Relaxed structures: Pna21 ZnCl2(100) on Fm-3m BaS(100)

3 cells of ZnCl2(100) on 7 of BaS(100), with [011] along [01-3]; the film is strained by +4.7% and −0.2% in the plane and −1.0% along its normal. The learned potential PET-MAD placed the film on the substrate, for up to three pairs of terminations. DFT then relaxed up to 6 Å on each side of the interface, with the rest of the substrate held and the rest of the film rigid, and the same atoms of each slab alone.

The interface (42 Ba, 72 Cl, 42 S and 36 Zn atoms), relaxed in r2SCAN+rVV10:
192
Lattice="4.517 9.034 0 -13.551 4.517 0 0 0 50.4" pbc="T T F"
S 0.002 0.002 7.53
Ba -6.772 2.259 7.524
Ba -2.255 2.259 7.524
S -9.032 4.519 7.53
S -4.515 4.519 7.53
S 0.002 4.519 7.53
Ba -11.289 6.776 7.524
Ba -6.772 6.776 7.524
Ba -2.255 6.776 7.524
Ba 2.262 6.776 7.524
S -9.032 9.036 7.53
S -4.515 9.036 7.53
S 0.002 9.036 7.53
Ba -6.772 11.293 7.524
S -6.774 2.264 10.655
S -2.257 2.264 10.655
Ba -13.547 4.521 10.664
Ba -9.03 4.521 10.664
Ba -4.513 4.521 10.664
Ba 0.004 4.521 10.664
S -11.291 6.781 10.655
S -6.774 6.781 10.655
S -2.257 6.781 10.655
S 2.26 6.781 10.655
Ba -9.03 9.038 10.664
Ba -4.513 9.038 10.664
Ba 0.004 9.038 10.664
S -6.774 11.298 10.655
S 0 0 13.872
Ba -6.776 2.258 13.872
Ba -2.259 2.259 13.872
S -9.034 4.517 13.872
S -4.517 4.517 13.872
S 0 4.517 13.872
Ba -11.292 6.776 13.872
Ba -6.776 6.776 13.872
Ba -2.259 6.775 13.872
Ba 2.258 6.775 13.872
S -9.034 9.034 13.872
S -4.517 9.034 13.872
S 0 9.034 13.872
Ba -6.776 11.293 13.872
Ba 0 0 17.066
S -6.776 2.258 17.066
S -2.259 2.259 17.066
Ba -9.034 4.517 17.066
Ba -4.517 4.517 17.066
Ba 0 4.517 17.066
S -11.292 6.776 17.066
S -6.776 6.776 17.066
S -2.259 6.775 17.066
S 2.258 6.775 17.066
Ba -9.034 9.034 17.066
Ba -4.517 9.034 17.066
Ba 0 9.034 17.066
S -6.776 11.293 17.066
S 0.001 0.022 20.248
Ba -2.264 2.264 20.247
S -9.021 4.515 20.249
Ba -11.259 6.792 20.213
Ba -6.789 6.76 20.248
Ba -6.757 11.288 20.21
Ba -2.286 11.254 20.221
S -4.531 4.522 20.31
S 0.017 4.572 20.338
Ba -2.286 6.771 20.312
Ba 2.29 6.808 20.283
S -4.535 8.974 20.333
S -9.031 9.059 20.277
S 0.006 8.984 20.362
S -11.127 6.855 23.224
S -2.35 11.225 23.201
S -6.836 11.299 23.2
S -2.231 2.258 23.287
Ba -13.372 4.742 23.435
S -6.88 6.668 23.398
Ba -4.599 4.254 23.541
Ba -9.152 4.375 23.502
Ba 0.035 4.391 23.545
Ba -9.006 9.089 23.488
S -2.398 6.689 23.576
S 2.428 6.957 23.611
Ba 0.016 9.156 23.634
Ba -4.588 9.21 23.717
Zn -7.18 6.692 25.596
Zn -2.309 6.402 25.785
Zn 2.976 7.2 25.783
Cl -5.034 1.922 26.137
Cl -6.91 8.965 26.108
Cl 0.5 2.756 26.201
Cl 0.046 6.549 26.244
Cl -4.516 11.573 26.273
Cl -8.255 12.478 26.286
Cl -5.378 5.572 26.432
Cl -9.05 6.165 26.797
Cl -2.403 4.383 26.929
Cl -3.164 8.193 26.939
Cl 2.336 9.099 26.941
Cl -10.339 9.716 26.879
Zn -6.55 11.134 26.963
Zn 1.002 4.636 27.214
Zn -4.492 3.626 27.407
Zn 3.368 9.399 28.965
Zn -8.598 6.443 29.056
Cl -12.501 5.474 29.207
Zn -2.621 8.138 29.172
Cl -7.158 10.87 29.152
Cl -6.43 7.112 29.285
Cl -0.403 8.608 29.269
Cl -5.516 3.435 29.378
Cl 0.367 4.78 29.352
Cl -2.288 2.091 29.962
Cl -9.899 8.037 29.999
Cl -9.002 4.466 30.094
Cl -3.025 6.106 30.105
Cl 3.001 7.462 30.118
Cl -3.87 9.761 30.116
Zn -4.494 1.578 30.224
Zn 1.439 2.96 30.192
Zn -6.081 9.174 30.184
Cl 0.726 2.988 32.33
Zn -8.353 4.585 32.288
Zn -2.33 6.091 32.288
Zn 3.692 7.597 32.288
Cl -6.802 9.011 32.33
Cl -0.78 10.516 32.33
Cl -6.136 5.157 32.355
Cl -0.113 6.663 32.355
Cl -7.642 12.686 32.355
Cl -2.716 4.066 33.246
Cl -10.245 10.089 33.246
Cl -4.222 11.595 33.246
Zn -4.928 3.501 33.323
Zn 1.095 5.007 33.323
Cl -9.445 6.298 33.311
Cl -3.422 7.804 33.311
Cl 2.6 9.309 33.311
Zn -6.434 11.03 33.323
Zn -1.162 0.488 35.445
Zn -8.691 6.511 35.445
Zn -2.668 8.016 35.445
Cl -5.682 3.284 35.458
Cl 0.34 4.789 35.458
Cl -12.502 5.569 35.524
Cl -6.479 7.074 35.524
Cl -0.456 8.58 35.524
Cl -7.188 10.812 35.458
Cl -2.37 2.144 36.416
Cl -9.063 4.492 36.439
Cl -3.041 5.998 36.439
Cl 2.982 7.504 36.439
Cl -9.899 8.167 36.416
Cl -3.876 9.672 36.416
Zn -4.587 1.572 36.481
Zn 1.435 3.077 36.481
Zn -6.093 9.1 36.481
Cl 0.729 3.005 38.64
Zn -8.421 4.608 38.612
Zn -2.398 6.114 38.612
Zn 3.625 7.62 38.612
Cl -6.8 9.027 38.64
Cl -0.777 10.533 38.64
Cl -6.19 5.181 38.678
Cl -0.167 6.686 38.678
Cl -7.695 12.709 38.678
Cl -2.742 4.047 39.497
Cl -10.27 10.07 39.497
Cl -4.248 11.576 39.497
Zn -4.954 3.556 39.595
Zn 1.069 5.061 39.595
Zn -6.46 11.084 39.595
Cl -9.423 6.292 39.738
Cl -3.4 7.798 39.738
Cl 2.623 9.303 39.738
Cl -5.673 3.118 41.732
Cl 0.35 4.623 41.732
Cl -7.179 10.646 41.732
Zn -8.717 6.087 41.953
Zn -2.695 7.592 41.953
Zn 3.328 9.098 41.953
Cl -12.499 5.283 42.11
Cl -6.476 6.789 42.11
Cl -0.454 8.295 42.11
Zn -11.935 7.392 42.158
Zn -5.912 8.898 42.158
Zn 0.11 10.404 42.158
Cl -2.364 1.879 42.826
Cl -9.892 7.901 42.826
Cl -3.869 9.407 42.826
Cl -8.965 4.163 42.854
Cl -2.943 5.668 42.854
Cl 3.08 7.174 42.854

The strained slab of Pna21 ZnCl2(100) alone (72 Cl and 36 Zn atoms), relaxed in r2SCAN+rVV10:
108
Lattice="4.517 9.034 0 -13.551 4.517 0 0 0 30.24" pbc="T T F"
Cl -6.574 8.879 6.59
Cl -5.684 5.246 6.652
Cl 0.915 2.668 6.843
Cl -0.065 6.434 6.795
Cl -0.594 10.413 6.796
Cl -7.532 12.404 6.762
Zn -9.559 11.907 7.442
Zn -2.104 5.913 7.489
Cl -10.183 9.815 7.513
Zn -6.862 6.907 7.58
Zn -5.012 3.3 7.72
Cl -2.641 3.833 7.734
Zn 1.107 4.631 7.66
Cl -9.053 6.286 7.727
Cl -3.313 7.738 7.839
Cl 2.662 9.107 7.831
Zn -6.11 10.846 7.766
Cl -4.055 11.429 7.823
Cl -7.288 10.633 9.786
Cl -5.647 3.417 9.943
Cl 0.426 4.846 9.892
Zn -1.197 0.528 9.97
Zn -8.925 6.355 9.951
Cl -6.533 7.024 9.998
Zn -2.654 8.133 9.993
Cl -12.527 5.538 10.099
Cl -0.457 8.63 10.088
Cl -3.033 6.057 10.924
Cl 2.983 7.501 10.935
Zn -4.652 1.673 10.957
Cl -2.397 2.148 10.952
Zn 1.343 3.099 10.962
Cl -9.105 4.37 10.957
Cl -9.938 8.072 10.957
Zn -6.142 9.132 10.988
Cl -3.94 9.671 11.007
Cl 0.69 2.979 13.139
Zn -8.389 4.576 13.097
Zn -2.366 6.082 13.097
Zn 3.657 7.587 13.097
Cl -6.838 9.002 13.139
Cl -0.816 10.507 13.139
Cl -6.172 5.148 13.164
Cl -0.149 6.654 13.164
Cl -7.678 12.676 13.164
Zn -4.964 3.492 14.132
Cl -2.752 4.057 14.055
Zn 1.059 4.998 14.132
Cl -9.481 6.289 14.12
Cl -3.458 7.794 14.12
Cl 2.565 9.3 14.12
Cl -10.281 10.08 14.055
Zn -6.469 11.02 14.132
Cl -4.258 11.585 14.055
Zn -1.198 0.479 16.254
Cl -5.718 3.274 16.267
Cl 0.304 4.78 16.267
Cl -12.537 5.559 16.333
Zn -8.726 6.501 16.254
Cl -6.515 7.065 16.333
Zn -2.704 8.007 16.254
Cl -0.492 8.57 16.333
Cl -7.224 10.803 16.267
Cl -2.406 2.135 17.225
Cl -9.099 4.483 17.248
Cl -3.076 5.989 17.248
Cl 2.946 7.495 17.248
Cl -9.934 8.157 17.225
Cl -3.912 9.663 17.225
Zn -4.623 1.562 17.29
Zn 1.4 3.068 17.29
Zn -6.129 9.091 17.29
Cl 0.693 2.995 19.449
Zn -8.456 4.599 19.421
Zn -2.434 6.105 19.421
Zn 3.589 7.611 19.421
Cl -6.835 9.018 19.449
Cl -0.813 10.524 19.449
Cl -6.226 5.171 19.486
Cl -0.203 6.677 19.486
Cl -7.731 12.7 19.486
Cl -2.778 4.038 20.305
Cl -10.306 10.061 20.305
Cl -4.283 11.566 20.305
Zn -4.99 3.546 20.404
Zn 1.033 5.052 20.404
Zn -6.495 11.075 20.404
Cl -9.458 6.283 20.547
Cl -3.436 7.788 20.547
Cl 2.587 9.294 20.547
Cl -5.709 3.108 22.541
Cl 0.314 4.614 22.541
Cl -7.214 10.637 22.541
Zn -8.753 6.077 22.762
Zn -2.73 7.583 22.762
Zn 3.292 9.088 22.762
Cl -12.535 5.274 22.919
Cl -6.512 6.78 22.919
Cl -0.49 8.285 22.919
Zn -11.971 7.383 22.966
Zn -5.948 8.889 22.966
Zn 0.074 10.394 22.966
Cl -2.399 1.869 23.635
Cl -9.928 7.892 23.635
Cl -3.905 9.398 23.635
Cl -9.001 4.154 23.663
Cl -2.978 5.659 23.663
Cl 3.044 7.165 23.663
